Relaxed point defects in K3Pd8Hg (P63/mmc)

Each is one defect in a periodic cell, named by the atoms that it adds and removes. Nearby atoms may have rearranged, and its site needn't be the most stable one. Unless it was free, the lattice is the bulk crystal's, which may come from another functional.

One interstitial H atom (HHg2K6Pd16), relaxed in r2SCAN with the lattice free:
25
Lattice="2.8006 4.8508 0 2.8006 -4.8508 0 0 0 -17.7377" pbc="T T T"
Pd 2.8 4.843 -17.735
K 2.8 -1.625 -17.049
Pd 1.413 0.808 -15.528
Pd 4.188 0.808 -15.528
Pd 2.8 3.211 -15.528
K 2.8 -1.625 -13.343
Pd 2.8 1.609 -13.32
Hg 2.8 4.843 -13.32
Pd 1.413 0.808 -11.115
Pd 4.188 0.808 -11.115
Pd 2.8 3.211 -11.115
K 2.8 -1.625 -9.675
Pd 2.8 4.843 -8.906
K 2.8 1.609 -8.177
H 2.8 -1.625 -7.234
Pd 2.8 -3.274 -6.622
Pd 1.372 -0.8 -6.622
Pd 4.229 -0.8 -6.622
Pd 2.8 -1.625 -4.405
K 2.8 1.609 -4.435
Hg 2.8 4.843 -4.395
Pd 2.8 -3.225 -2.199
Pd 1.414 -0.824 -2.199
Pd 4.186 -0.824 -2.199
K 2.8 1.609 -0.698
